Relaxed structures from a DFT study of N at the Σ5 (310)[001] symmetric tilt grain boundary in fcc Ir

They can include metastable forms and reference structures, such as a clean host or a free molecule. Learned potentials proposed many of the starting structures, and made any amorphous part.

A periodic cell (Ir176N), relaxed in r2SCAN with the first 24 atoms held:
177
Lattice="7.69 6.0794 0 -7.69 6.0794 0 0 0 27.5599" pbc="T T T"
Ir -0.961 2.527 0.591
Ir 2.884 2.526 0.591
Ir -0.961 8.606 0.591
Ir 2.884 8.606 0.591
Ir -6.729 6.672 1.089
Ir -2.884 6.672 1.089
Ir 0.961 6.672 1.089
Ir 4.806 6.672 1.089
Ir -4.806 4.866 1.811
Ir -0.961 4.866 1.811
Ir 2.884 4.866 1.811
Ir -0.961 10.945 1.811
Ir -0.961 1.826 25.749
Ir -4.806 7.905 25.749
Ir -0.961 7.905 25.749
Ir 2.884 7.905 25.749
Ir -2.884 3.633 26.471
Ir 0.961 3.632 26.471
Ir -2.884 9.712 26.471
Ir 0.961 9.712 26.471
Ir -4.806 5.566 26.968
Ir -0.961 5.566 26.968
Ir 2.884 5.566 26.968
Ir 6.729 5.566 26.968
Ir -2.883 3.023 2.311
Ir 0.962 3.025 2.311
Ir -2.882 9.102 2.312
Ir 0.962 9.104 2.311
Ir -0.961 1.23 2.911
Ir -4.809 7.309 2.909
Ir -0.958 7.308 2.909
Ir 2.884 7.309 2.911
Ir -6.73 5.46 3.534
Ir -2.886 5.46 3.535
Ir 0.959 5.459 3.536
Ir 4.804 5.46 3.534
Ir -0.963 3.649 4.185
Ir 2.881 3.648 4.184
Ir -0.963 9.729 4.179
Ir 2.882 9.729 4.184
Ir -2.883 7.92 4.745
Ir 0.963 7.919 4.747
Ir 4.806 7.919 4.75
Ir 0.959 1.837 4.75
Ir -4.806 6.091 5.353
Ir -0.963 6.089 5.353
Ir 2.885 6.09 5.352
Ir 6.727 6.09 5.351
Ir -2.885 4.275 5.972
Ir 0.96 4.277 5.972
Ir 4.805 4.277 5.966
Ir 0.959 10.359 5.968
Ir -0.962 2.436 6.6
Ir 2.876 2.439 6.599
Ir -0.96 8.52 6.592
Ir 2.884 8.52 6.598
Ir -6.732 6.721 7.169
Ir -2.89 6.723 7.157
Ir 0.965 6.725 7.167
Ir 4.804 6.724 7.168
Ir -4.809 4.884 7.795
Ir -0.964 4.886 7.79
Ir 2.884 4.886 7.79
Ir -0.964 10.967 7.792
Ir -2.883 3.078 8.425
Ir 0.96 3.073 8.416
Ir 0.947 9.148 8.394
Ir -2.89 9.157 8.398
Ir -0.966 1.245 9.023
Ir -4.814 7.32 9.01
Ir -0.976 7.324 8.988
Ir 2.891 7.33 9.013
Ir -6.734 5.511 9.589
Ir -2.889 5.509 9.586
Ir 0.961 5.517 9.584
Ir 4.811 5.519 9.59
Ir -0.945 3.715 10.22
Ir 2.897 3.696 10.216
Ir -0.965 9.762 10.217
Ir 2.871 9.783 10.227
Ir -2.89 7.942 10.827
Ir 0.955 7.925 10.833
Ir 0.946 1.841 10.862
Ir 4.811 7.939 10.853
Ir 2.888 6.125 11.448
Ir 6.719 6.119 11.449
Ir -0.958 6.188 11.412
Ir -4.817 6.137 11.453
Ir 1.013 4.289 11.958
Ir 4.81 4.291 11.968
Ir -2.893 4.39 11.996
Ir 0.953 10.359 11.966
Ir 2.825 8.509 12.633
Ir -0.874 2.497 12.726
Ir 2.873 2.487 12.662
Ir -0.952 8.582 12.667
Ir -6.74 6.61 13.185
Ir 0.975 6.625 13.172
Ir 4.79 6.626 13.204
Ir -2.902 6.742 13.187
N -1.621 4.177 13.482
Ir -3.103 3.285 14.345
Ir 1.025 3.515 14.396
Ir -2.88 9.581 14.367
Ir 0.956 9.595 14.374
Ir -0.896 5.464 14.81
Ir -4.801 5.428 14.861
Ir 2.893 5.435 14.886
Ir 6.721 5.437 14.874
Ir 0.971 1.162 15.6
Ir -2.893 7.239 15.616
Ir 0.961 7.253 15.606
Ir 4.8 7.192 15.656
Ir -0.956 2.984 16.15
Ir 2.898 3.005 16.122
Ir -0.963 9.093 16.111
Ir 2.837 9.09 16.18
Ir -2.877 4.807 16.694
Ir 0.968 4.815 16.714
Ir 4.809 4.787 16.714
Ir 0.956 10.892 16.705
Ir -4.805 6.655 17.331
Ir -0.958 6.659 17.315
Ir 6.735 6.657 17.337
Ir 2.87 6.658 17.352
Ir -2.887 2.404 17.978
Ir 0.962 2.4 17.975
Ir -2.877 8.469 17.985
Ir 0.942 8.475 17.996
Ir -0.964 4.218 18.54
Ir -4.812 4.219 18.559
Ir 2.882 4.212 18.551
Ir -0.963 10.293 18.551
Ir -2.882 6.043 19.145
Ir -6.728 6.047 19.155
Ir 0.95 6.047 19.158
Ir 4.804 6.046 19.153
Ir -0.961 1.786 19.768
Ir -4.81 7.864 19.764
Ir -0.966 7.867 19.79
Ir 2.881 7.865 19.774
Ir -2.888 3.631 20.394
Ir 0.959 3.63 20.396
Ir -2.887 9.71 20.393
Ir 0.961 9.712 20.396
Ir -4.805 5.433 20.973
Ir -0.964 5.427 20.967
Ir 2.883 5.429 20.967
Ir 6.727 5.429 20.966
Ir 0.959 1.194 21.591
Ir -2.887 7.27 21.587
Ir 0.959 7.274 21.595
Ir 4.805 7.274 21.591
Ir -0.963 3.014 22.209
Ir 2.884 3.012 22.208
Ir -0.96 9.094 22.211
Ir 2.884 9.093 22.211
Ir -2.885 4.847 22.813
Ir 0.96 4.846 22.81
Ir 4.805 4.847 22.811
Ir 0.963 10.928 22.812
Ir -4.809 6.663 23.382
Ir -0.963 6.662 23.381
Ir 2.882 6.662 23.38
Ir 6.726 6.661 23.379
Ir -2.884 2.398 24.024
Ir 0.961 2.397 24.023
Ir -2.885 8.477 24.024
Ir 0.962 8.478 24.026
Ir 2.884 4.254 24.649
Ir -0.961 10.331 24.647
Ir -4.805 4.255 24.651
Ir -0.96 4.253 24.65
Ir 0.962 6.05 25.247
Ir 4.807 6.049 25.248
Ir -6.729 6.05 25.25
Ir -2.883 6.051 25.248

A periodic cell (Ir176N), relaxed in r2SCAN with the first 24 atoms held:
177
Lattice="7.69 6.0794 0 -7.69 6.0794 0 0 0 27.5599" pbc="T T T"
Ir -0.961 2.527 0.591
Ir 2.884 2.526 0.591
Ir -0.961 8.606 0.591
Ir 2.884 8.606 0.591
Ir -6.729 6.672 1.089
Ir -2.884 6.672 1.089
Ir 0.961 6.672 1.089
Ir 4.806 6.672 1.089
Ir -4.806 4.866 1.811
Ir -0.961 4.866 1.811
Ir 2.884 4.866 1.811
Ir -0.961 10.945 1.811
Ir -0.961 1.826 25.749
Ir -4.806 7.905 25.749
Ir -0.961 7.905 25.749
Ir 2.884 7.905 25.749
Ir -2.884 3.633 26.471
Ir 0.961 3.632 26.471
Ir -2.884 9.712 26.471
Ir 0.961 9.712 26.471
Ir -4.806 5.566 26.968
Ir -0.961 5.566 26.968
Ir 2.884 5.566 26.968
Ir 6.729 5.566 26.968
Ir -2.883 3.016 2.311
Ir 0.962 3.016 2.312
Ir -2.884 9.095 2.311
Ir 0.963 9.096 2.311
Ir -0.962 1.221 2.909
Ir -4.806 7.298 2.909
Ir -0.96 7.301 2.909
Ir 2.884 7.3 2.91
Ir -6.731 5.445 3.536
Ir -2.885 5.445 3.536
Ir 0.959 5.448 3.533
Ir 4.805 5.448 3.532
Ir -0.963 3.632 4.181
Ir 2.882 3.632 4.179
Ir -0.964 9.712 4.181
Ir 2.882 9.712 4.183
Ir 0.96 1.819 4.746
Ir -2.884 7.899 4.746
Ir 0.96 7.9 4.75
Ir 4.806 7.899 4.75
Ir -0.961 6.066 5.349
Ir 2.883 6.068 5.348
Ir 6.726 6.066 5.349
Ir -4.807 6.066 5.351
Ir -2.886 4.25 5.971
Ir 0.961 4.252 5.965
Ir 4.803 4.252 5.965
Ir 0.96 10.329 5.97
Ir -0.963 2.411 6.595
Ir 2.882 2.407 6.583
Ir -0.963 8.491 6.594
Ir 2.882 8.487 6.596
Ir -6.734 6.691 7.162
Ir -2.883 6.691 7.162
Ir 0.957 6.691 7.169
Ir 4.806 6.69 7.168
Ir -4.808 4.845 7.789
Ir -0.967 4.849 7.791
Ir 2.882 4.85 7.779
Ir -0.959 10.929 7.791
Ir -2.884 3.028 8.41
Ir 0.962 3.034 8.403
Ir -2.89 9.114 8.403
Ir 0.956 9.108 8.41
Ir -0.967 1.199 9.008
Ir -4.81 7.295 8.996
Ir -0.961 7.279 9.007
Ir 2.88 7.282 9.016
Ir -6.723 5.469 9.589
Ir -2.893 5.469 9.589
Ir 0.964 5.468 9.576
Ir 4.799 5.467 9.576
Ir -0.955 3.657 10.219
Ir 2.882 3.661 10.218
Ir -0.973 9.736 10.219
Ir 2.881 9.704 10.228
Ir 0.947 1.817 10.819
Ir -2.878 7.896 10.82
Ir 0.961 7.875 10.856
Ir 4.8 7.875 10.856
Ir -4.809 6.032 11.366
Ir -0.954 6.081 11.438
Ir 6.713 6.081 11.439
Ir 2.879 6.087 11.456
Ir -2.861 4.21 11.955
Ir 0.956 4.238 11.962
Ir 4.8 4.238 11.962
Ir 0.929 10.29 11.955
Ir -0.963 2.425 12.678
Ir -0.967 8.504 12.678
Ir 2.88 8.505 12.696
Ir 2.878 2.6 12.753
Ir -6.837 6.553 13.211
Ir -2.78 6.551 13.212
Ir 0.958 6.578 13.191
Ir 4.803 6.578 13.191
N -4.809 6.722 13.277
Ir -2.885 3.544 14.372
Ir 0.937 3.568 14.387
Ir -2.862 9.645 14.386
Ir 0.96 9.623 14.371
Ir -4.808 5.492 14.914
Ir -0.957 5.49 14.896
Ir 2.881 5.497 14.88
Ir 6.719 5.489 14.895
Ir 0.911 1.237 15.635
Ir -2.843 7.315 15.637
Ir 0.965 7.293 15.598
Ir 4.795 7.293 15.598
Ir -0.975 3.068 16.116
Ir 2.88 3.069 16.101
Ir -0.954 9.146 16.116
Ir 2.88 9.118 16.12
Ir -2.904 4.861 16.7
Ir 0.956 4.859 16.711
Ir 4.804 4.858 16.71
Ir 0.974 10.941 16.7
Ir -4.808 6.74 17.342
Ir -0.946 6.709 17.347
Ir 2.881 6.693 17.338
Ir 6.708 6.71 17.346
Ir -2.89 2.444 17.979
Ir 0.959 2.451 17.985
Ir -2.883 8.531 17.986
Ir 0.966 8.523 17.979
Ir -4.809 4.259 18.547
Ir -0.971 4.259 18.548
Ir -0.956 10.339 18.548
Ir 2.881 4.257 18.556
Ir -6.731 6.09 19.149
Ir -2.888 6.091 19.148
Ir 0.959 6.084 19.154
Ir 4.803 6.084 19.154
Ir -0.965 1.824 19.77
Ir -4.807 7.906 19.774
Ir -0.959 7.904 19.771
Ir 2.883 7.899 19.769
Ir -2.887 3.664 20.393
Ir 0.958 3.665 20.401
Ir -2.885 9.745 20.4
Ir 0.961 9.744 20.393
Ir -4.808 5.458 20.964
Ir -0.965 5.459 20.963
Ir 2.883 5.46 20.968
Ir 6.729 5.459 20.964
Ir 0.96 1.222 21.59
Ir -2.886 7.301 21.591
Ir 0.959 7.3 21.591
Ir 4.805 7.3 21.592
Ir -0.961 3.037 22.209
Ir 2.884 3.037 22.21
Ir -0.961 9.117 22.209
Ir 2.884 9.115 22.208
Ir -2.885 4.866 22.811
Ir 0.96 4.868 22.816
Ir 4.808 4.868 22.816
Ir 0.962 10.945 22.811
Ir -4.808 6.678 23.378
Ir -0.964 6.679 23.378
Ir 2.882 6.679 23.379
Ir 6.728 6.679 23.378
Ir -2.884 2.411 24.025
Ir 0.961 2.411 24.024
Ir -2.885 8.491 24.025
Ir 0.961 8.49 24.025
Ir -4.806 4.263 24.649
Ir -0.961 4.263 24.65
Ir -0.96 10.343 24.65
Ir 2.884 4.264 24.651
Ir -6.727 6.057 25.249
Ir -2.883 6.058 25.248
Ir 0.962 6.059 25.249
Ir 4.807 6.059 25.25

A periodic cell (Ir176N), relaxed in r2SCAN with the first 24 atoms held:
177
Lattice="7.69 6.0794 0 -7.69 6.0794 0 0 0 27.5599" pbc="T T T"
Ir -0.961 2.527 0.591
Ir 2.884 2.526 0.591
Ir -0.961 8.606 0.591
Ir 2.884 8.606 0.591
Ir -6.729 6.672 1.089
Ir -2.884 6.672 1.089
Ir 0.961 6.672 1.089
Ir 4.806 6.672 1.089
Ir -4.806 4.866 1.811
Ir -0.961 4.866 1.811
Ir 2.884 4.866 1.811
Ir -0.961 10.945 1.811
Ir -0.961 1.826 25.749
Ir -4.806 7.905 25.749
Ir -0.961 7.905 25.749
Ir 2.884 7.905 25.749
Ir -2.884 3.633 26.471
Ir 0.961 3.632 26.471
Ir -2.884 9.712 26.471
Ir 0.961 9.712 26.471
Ir -4.806 5.566 26.968
Ir -0.961 5.566 26.968
Ir 2.884 5.566 26.968
Ir 6.729 5.566 26.968
Ir -2.884 3.007 2.313
Ir 0.961 3.008 2.311
Ir -2.883 9.088 2.312
Ir 0.961 9.088 2.311
Ir -0.962 1.21 2.91
Ir -4.809 7.292 2.909
Ir -0.962 7.289 2.912
Ir 2.882 7.29 2.909
Ir -6.732 5.432 3.538
Ir -2.89 5.433 3.535
Ir 0.958 5.43 3.541
Ir 4.803 5.431 3.538
Ir -0.966 3.615 4.183
Ir 2.879 3.617 4.179
Ir -0.965 9.694 4.181
Ir 2.879 9.694 4.179
Ir 0.961 7.879 4.748
Ir 0.955 1.8 4.752
Ir -2.892 7.882 4.751
Ir 4.804 7.877 4.75
Ir -4.81 6.045 5.35
Ir -0.965 6.047 5.343
Ir 2.882 6.043 5.353
Ir 6.724 6.044 5.353
Ir -2.888 4.223 5.969
Ir 0.952 4.222 5.974
Ir 4.8 4.222 5.971
Ir 0.957 10.302 5.968
Ir -0.968 2.373 6.6
Ir 2.868 2.376 6.597
Ir -0.967 8.457 6.589
Ir 2.885 8.463 6.593
Ir -6.737 6.656 7.171
Ir -2.884 6.657 7.156
Ir 0.962 6.659 7.172
Ir 4.8 6.655 7.168
Ir -4.813 4.816 7.788
Ir -0.968 4.812 7.781
Ir 2.874 4.808 7.789
Ir -0.968 10.889 7.792
Ir -2.881 2.994 8.412
Ir 0.946 2.993 8.416
Ir -2.898 9.063 8.402
Ir 0.947 9.074 8.398
Ir -0.986 1.15 9.031
Ir -4.816 7.239 9.009
Ir -0.973 7.24 9.012
Ir 2.869 7.24 9.003
Ir -6.742 5.433 9.583
Ir -2.874 5.418 9.565
Ir 0.945 5.421 9.566
Ir 4.792 5.417 9.587
Ir 2.889 3.61 10.204
Ir -0.972 9.662 10.214
Ir 2.873 9.677 10.202
Ir -1.04 3.584 10.303
Ir 4.778 7.834 10.848
Ir 0.945 1.7 10.905
Ir -2.897 7.82 10.857
Ir 0.946 7.808 10.852
Ir -4.8 6.032 11.409
Ir 2.872 6.049 11.418
Ir 6.701 5.96 11.443
Ir -0.986 6.045 11.462
Ir 4.782 4.157 11.936
Ir 0.952 10.225 11.919
N -0.309 2.781 12.023
Ir -2.991 4.221 11.963
Ir 1.013 4.224 11.971
Ir 2.896 2.373 12.747
Ir 2.88 8.448 12.687
Ir -0.967 8.458 12.7
Ir -6.63 6.381 13.197
Ir 4.715 6.447 13.167
Ir -2.897 6.538 13.198
Ir 0.963 6.526 13.184
Ir -0.941 1.928 13.707
Ir -2.927 3.668 14.371
Ir 1.043 3.679 14.423
Ir -2.877 9.688 14.369
Ir 0.961 9.687 14.36
Ir -4.808 5.546 14.931
Ir 6.722 5.529 14.87
Ir -0.961 5.568 14.881
Ir 2.901 5.56 14.925
Ir 0.965 1.289 15.549
Ir 4.824 7.381 15.538
Ir 0.964 7.348 15.582
Ir -2.881 7.351 15.589
Ir 2.908 3.119 16.125
Ir -0.958 3.164 16.098
Ir -0.958 9.192 16.102
Ir 2.875 9.191 16.109
Ir -2.881 4.92 16.724
Ir 0.964 4.93 16.735
Ir 4.816 4.918 16.709
Ir 0.957 10.992 16.709
Ir -4.811 6.764 17.323
Ir -0.959 6.752 17.336
Ir 2.89 6.767 17.326
Ir 6.733 6.761 17.329
Ir -2.875 2.493 17.964
Ir 0.964 2.495 17.971
Ir -2.879 8.575 17.969
Ir 0.965 8.574 17.966
Ir -4.807 4.304 18.543
Ir 2.891 4.307 18.549
Ir -0.959 10.378 18.541
Ir -0.958 4.298 18.557
Ir -6.73 6.131 19.141
Ir 4.81 6.133 19.141
Ir -2.874 6.13 19.159
Ir 0.958 6.131 19.162
Ir -0.959 1.861 19.761
Ir -4.806 7.939 19.763
Ir -0.957 7.944 19.767
Ir 2.89 7.942 19.762
Ir -2.882 3.7 20.387
Ir 0.965 3.698 20.391
Ir -2.883 9.777 20.39
Ir 0.965 9.777 20.389
Ir -4.805 5.492 20.959
Ir -0.956 5.499 20.973
Ir 2.888 5.494 20.962
Ir 6.731 5.49 20.959
Ir 0.962 1.248 21.586
Ir -2.884 7.332 21.59
Ir 0.967 7.334 21.592
Ir 4.809 7.328 21.587
Ir -0.958 3.059 22.204
Ir 2.886 3.062 22.207
Ir -0.957 9.14 22.207
Ir 2.888 9.143 22.208
Ir -2.88 4.888 22.809
Ir 0.963 4.889 22.809
Ir 4.808 4.887 22.809
Ir 0.964 10.966 22.808
Ir -4.805 6.697 23.374
Ir -0.96 6.698 23.379
Ir 2.885 6.698 23.376
Ir 6.729 6.696 23.373
Ir -2.882 2.425 24.023
Ir 0.963 2.425 24.023
Ir -2.882 8.507 24.027
Ir 0.963 8.508 24.028
Ir -4.804 4.274 24.65
Ir -0.959 4.272 24.649
Ir 2.886 4.273 24.649
Ir -0.96 10.353 24.648
Ir -6.727 6.067 25.247
Ir -2.882 6.066 25.247
Ir 0.964 6.065 25.248
Ir 4.808 6.067 25.247

A periodic cell (Ir176N), relaxed in r2SCAN with the first 24 atoms held:
177
Lattice="7.69 6.0794 0 -7.69 6.0794 0 0 0 27.5599" pbc="T T T"
Ir -0.961 2.527 0.591
Ir 2.884 2.526 0.591
Ir -0.961 8.606 0.591
Ir 2.884 8.606 0.591
Ir -6.729 6.672 1.089
Ir -2.884 6.672 1.089
Ir 0.961 6.672 1.089
Ir 4.806 6.672 1.089
Ir -4.806 4.866 1.811
Ir -0.961 4.866 1.811
Ir 2.884 4.866 1.811
Ir -0.961 10.945 1.811
Ir -0.961 1.826 25.749
Ir -4.806 7.905 25.749
Ir -0.961 7.905 25.749
Ir 2.884 7.905 25.749
Ir -2.884 3.633 26.471
Ir 0.961 3.632 26.471
Ir -2.884 9.712 26.471
Ir 0.961 9.712 26.471
Ir -4.806 5.566 26.968
Ir -0.961 5.566 26.968
Ir 2.884 5.566 26.968
Ir 6.729 5.566 26.968
Ir -2.881 3.026 2.309
Ir 0.964 3.025 2.31
Ir -2.882 9.104 2.312
Ir 0.963 9.103 2.309
Ir -0.96 1.23 2.907
Ir -4.805 7.311 2.909
Ir -0.961 7.309 2.909
Ir 2.887 7.308 2.908
Ir -6.729 5.463 3.531
Ir -2.884 5.462 3.532
Ir 0.961 5.461 3.535
Ir 4.807 5.459 3.535
Ir 2.884 3.65 4.183
Ir -0.96 3.652 4.182
Ir -0.96 9.729 4.181
Ir 2.886 9.73 4.174
Ir 0.963 1.842 4.748
Ir -2.882 7.918 4.749
Ir 4.81 7.921 4.743
Ir 0.965 7.918 4.75
Ir -4.805 6.093 5.348
Ir 6.733 6.094 5.346
Ir -0.958 6.093 5.352
Ir 2.886 6.09 5.352
Ir -2.879 4.283 5.968
Ir 0.963 4.276 5.973
Ir 4.808 4.278 5.968
Ir 0.965 10.359 5.962
Ir -0.96 2.442 6.594
Ir 2.886 2.438 6.598
Ir -0.963 8.522 6.596
Ir 2.887 8.53 6.569
Ir -6.731 6.724 7.162
Ir -2.881 6.726 7.168
Ir 0.967 6.724 7.169
Ir 4.807 6.727 7.16
Ir -4.8 4.892 7.789
Ir -0.956 4.883 7.799
Ir 2.885 4.883 7.795
Ir -0.96 10.971 7.783
Ir -2.894 3.073 8.389
Ir 0.964 3.074 8.42
Ir -2.881 9.151 8.409
Ir 0.967 9.161 8.391
Ir -0.954 1.249 9.005
Ir -4.809 7.317 9.013
Ir -0.955 7.324 9.01
Ir 2.88 7.33 8.987
Ir -6.723 5.519 9.582
Ir -2.872 5.512 9.586
Ir 0.966 5.511 9.596
Ir 4.811 5.521 9.575
Ir -0.96 3.705 10.235
Ir 2.899 3.686 10.227
Ir -0.956 9.789 10.209
Ir 2.888 9.782 10.223
Ir 4.81 7.949 10.832
Ir 0.965 7.952 10.81
Ir 0.964 1.852 10.852
Ir -2.888 7.929 10.854
Ir 6.74 6.135 11.442
Ir -0.963 6.154 11.437
Ir 2.984 6.175 11.398
Ir -4.808 6.12 11.456
Ir 0.924 4.222 12.035
Ir -2.873 4.294 11.969
Ir 4.822 4.299 11.96
Ir 0.959 10.369 11.968
Ir -1.02 8.609 12.615
Ir 2.901 2.423 12.674
Ir -0.972 2.47 12.658
Ir 2.917 8.625 12.663
N 2.101 5.473 12.996
Ir -6.731 6.62 13.197
Ir -2.882 6.615 13.189
Ir 4.865 6.648 13.192
Ir 0.828 6.919 13.299
Ir 0.932 3.407 14.422
Ir -2.885 3.51 14.375
Ir 0.938 9.543 14.368
Ir -2.891 9.573 14.368
Ir 2.892 5.379 14.8
Ir -4.827 5.423 14.865
Ir -0.965 5.423 14.891
Ir 6.728 5.422 14.873
Ir 0.945 1.127 15.629
Ir -2.893 7.235 15.608
Ir 4.798 7.243 15.612
Ir 0.927 7.245 15.711
Ir -0.985 2.996 16.128
Ir 2.881 2.974 16.134
Ir -0.984 9.091 16.129
Ir 2.876 9.084 16.114
Ir -2.898 4.806 16.704
Ir 0.956 4.797 16.71
Ir 4.78 4.806 16.694
Ir 0.952 10.868 16.703
Ir 6.714 6.648 17.344
Ir -4.813 6.651 17.339
Ir -0.987 6.654 17.36
Ir 2.885 6.664 17.354
Ir -2.894 2.391 17.985
Ir 0.953 2.39 17.986
Ir -2.89 8.473 17.986
Ir 0.959 8.485 18.011
Ir 2.876 4.21 18.549
Ir -4.813 4.212 18.553
Ir -0.969 4.211 18.55
Ir -0.971 10.293 18.557
Ir -6.738 6.04 19.156
Ir -2.899 6.042 19.161
Ir 0.954 6.042 19.156
Ir 4.799 6.039 19.156
Ir -0.969 1.782 19.77
Ir -4.813 7.86 19.772
Ir -0.968 7.862 19.779
Ir 2.88 7.864 19.788
Ir -2.888 3.629 20.397
Ir 0.954 3.627 20.395
Ir -2.89 9.708 20.398
Ir 0.953 9.711 20.405
Ir -4.814 5.426 20.972
Ir -0.966 5.425 20.97
Ir 2.877 5.425 20.969
Ir 6.725 5.426 20.972
Ir 0.955 1.192 21.592
Ir -2.89 7.271 21.594
Ir 0.955 7.27 21.597
Ir 4.802 7.27 21.594
Ir -0.964 3.01 22.211
Ir 2.881 3.011 22.21
Ir -0.966 9.091 22.215
Ir 2.879 9.09 22.21
Ir -2.887 4.845 22.814
Ir 0.958 4.844 22.814
Ir 4.803 4.845 22.813
Ir 0.958 10.927 22.819
Ir -4.811 6.66 23.381
Ir -0.966 6.66 23.381
Ir 2.879 6.659 23.382
Ir 6.725 6.661 23.382
Ir -2.886 2.396 24.025
Ir 0.959 2.396 24.024
Ir -2.887 8.476 24.025
Ir 0.959 8.476 24.026
Ir -4.807 4.252 24.65
Ir -0.962 4.253 24.651
Ir 2.883 4.252 24.651
Ir -0.962 10.333 24.652
Ir -2.884 6.049 25.25
Ir 0.961 6.049 25.25
Ir 4.806 6.05 25.249
Ir -6.728 6.051 25.252

A periodic cell (Ir176N), relaxed in r2SCAN with the first 24 atoms held:
177
Lattice="7.69 6.0794 0 -7.69 6.0794 0 0 0 27.5599" pbc="T T T"
Ir -0.961 2.527 0.591
Ir 2.884 2.526 0.591
Ir -0.961 8.606 0.591
Ir 2.884 8.606 0.591
Ir -6.729 6.672 1.089
Ir -2.884 6.672 1.089
Ir 0.961 6.672 1.089
Ir 4.806 6.672 1.089
Ir -4.806 4.866 1.811
Ir -0.961 4.866 1.811
Ir 2.884 4.866 1.811
Ir -0.961 10.945 1.811
Ir -0.961 1.826 25.749
Ir -4.806 7.905 25.749
Ir -0.961 7.905 25.749
Ir 2.884 7.905 25.749
Ir -2.884 3.633 26.471
Ir 0.961 3.632 26.471
Ir -2.884 9.712 26.471
Ir 0.961 9.712 26.471
Ir -4.806 5.566 26.968
Ir -0.961 5.566 26.968
Ir 2.884 5.566 26.968
Ir 6.729 5.566 26.968
Ir -2.883 3.022 2.31
Ir 0.962 3.022 2.31
Ir -2.883 9.102 2.309
Ir 0.961 9.101 2.31
Ir -0.962 1.228 2.909
Ir -4.806 7.307 2.909
Ir -0.963 7.306 2.907
Ir 2.886 7.306 2.907
Ir -6.731 5.458 3.532
Ir -2.886 5.456 3.535
Ir 0.959 5.457 3.534
Ir 4.805 5.458 3.533
Ir -0.964 3.644 4.183
Ir 2.882 3.646 4.182
Ir -0.965 9.726 4.177
Ir 2.88 9.724 4.179
Ir 0.96 1.835 4.747
Ir -2.885 7.915 4.745
Ir 0.957 7.916 4.741
Ir 4.804 7.913 4.747
Ir -4.81 6.085 5.349
Ir -0.963 6.083 5.348
Ir 2.881 6.085 5.349
Ir 6.728 6.086 5.348
Ir -2.89 4.268 5.968
Ir 0.958 4.269 5.969
Ir 4.805 4.274 5.965
Ir 0.958 10.351 5.962
Ir -0.965 2.43 6.595
Ir 2.882 2.433 6.594
Ir -0.966 8.515 6.592
Ir 2.88 8.511 6.59
Ir -6.731 6.715 7.163
Ir -2.887 6.716 7.159
Ir 0.958 6.714 7.154
Ir 4.803 6.714 7.166
Ir -4.811 4.878 7.789
Ir -0.968 4.874 7.784
Ir 2.878 4.875 7.791
Ir -0.962 10.962 7.789
Ir -2.898 3.06 8.406
Ir 0.956 3.062 8.411
Ir -2.877 9.143 8.394
Ir 0.959 9.146 8.4
Ir -0.966 1.23 9.011
Ir -4.816 7.315 9.008
Ir -0.955 7.315 8.984
Ir 2.876 7.312 9.002
Ir -6.732 5.509 9.586
Ir -2.889 5.505 9.576
Ir 0.957 5.496 9.58
Ir 4.798 5.5 9.587
Ir -1 3.682 10.207
Ir 2.888 3.689 10.224
Ir -0.961 9.771 10.221
Ir 2.875 9.769 10.222
Ir 0.95 1.849 10.847
Ir -2.889 7.92 10.829
Ir 0.96 7.933 10.835
Ir 4.796 7.913 10.853
Ir -4.815 6.114 11.446
Ir 2.896 6.129 11.428
Ir -0.994 6.167 11.383
Ir 6.732 6.105 11.457
Ir 0.879 4.283 11.937
Ir -2.891 4.284 11.967
Ir 4.797 4.266 11.964
Ir 0.959 10.361 11.969
Ir 2.933 2.429 12.637
Ir -1.009 2.395 12.654
Ir -0.985 8.573 12.661
Ir 2.91 8.57 12.661
Ir -6.724 6.628 13.201
Ir -2.905 6.623 13.177
Ir 4.801 6.591 13.186
Ir 0.98 6.717 13.196
N 0.235 4.935 13.672
Ir 1.162 3.359 14.33
Ir -2.885 3.516 14.373
Ir -2.88 9.603 14.38
Ir 0.961 9.569 14.364
Ir -4.821 5.441 14.873
Ir 6.739 5.447 14.876
Ir -1.111 5.506 14.919
Ir 2.921 5.451 14.909
Ir 0.96 1.142 15.648
Ir -2.91 7.281 15.619
Ir 0.983 7.271 15.649
Ir 4.807 7.256 15.6
Ir -0.956 3.01 16.116
Ir -0.961 9.105 16.116
Ir 2.887 9.105 16.113
Ir 2.908 3.017 16.164
Ir -2.896 4.822 16.712
Ir 0.953 4.826 16.725
Ir 4.812 4.823 16.713
Ir 0.961 10.876 16.703
Ir -0.973 6.685 17.346
Ir 2.892 6.673 17.342
Ir 6.725 6.669 17.339
Ir -4.808 6.668 17.354
Ir -2.879 2.414 17.975
Ir 0.962 2.41 17.98
Ir -2.876 8.492 17.999
Ir 0.958 8.492 17.996
Ir -0.959 4.226 18.542
Ir -4.811 4.221 18.556
Ir 2.884 4.228 18.558
Ir -0.962 10.306 18.554
Ir -6.731 6.051 19.155
Ir -2.885 6.055 19.159
Ir 0.958 6.061 19.152
Ir 4.808 6.057 19.161
Ir -0.962 1.793 19.769
Ir -4.806 7.874 19.775
Ir -0.958 7.879 19.792
Ir 2.891 7.877 19.771
Ir -2.882 3.639 20.397
Ir 0.961 3.637 20.395
Ir -2.887 9.72 20.4
Ir 0.959 9.717 20.407
Ir -4.806 5.435 20.968
Ir -0.959 5.433 20.968
Ir 2.882 5.439 20.972
Ir 6.73 5.435 20.971
Ir 0.96 1.199 21.592
Ir -2.884 7.279 21.595
Ir 0.963 7.277 21.592
Ir 4.806 7.279 21.594
Ir -0.959 3.018 22.209
Ir 2.884 3.018 22.211
Ir -0.959 9.1 22.216
Ir 2.885 9.098 22.213
Ir -2.882 4.85 22.812
Ir 0.962 4.85 22.814
Ir 4.805 4.852 22.815
Ir 0.962 10.932 22.817
Ir -4.807 6.665 23.381
Ir -0.961 6.665 23.381
Ir 2.884 6.666 23.383
Ir 6.727 6.666 23.381
Ir -2.884 2.401 24.025
Ir 0.962 2.4 24.024
Ir -2.883 8.48 24.026
Ir 0.963 8.481 24.027
Ir -4.804 4.256 24.651
Ir -0.959 4.255 24.651
Ir 2.885 4.256 24.652
Ir -0.961 10.335 24.651
Ir -2.883 6.052 25.249
Ir 0.962 6.052 25.249
Ir -6.728 6.053 25.252
Ir 4.808 6.053 25.252
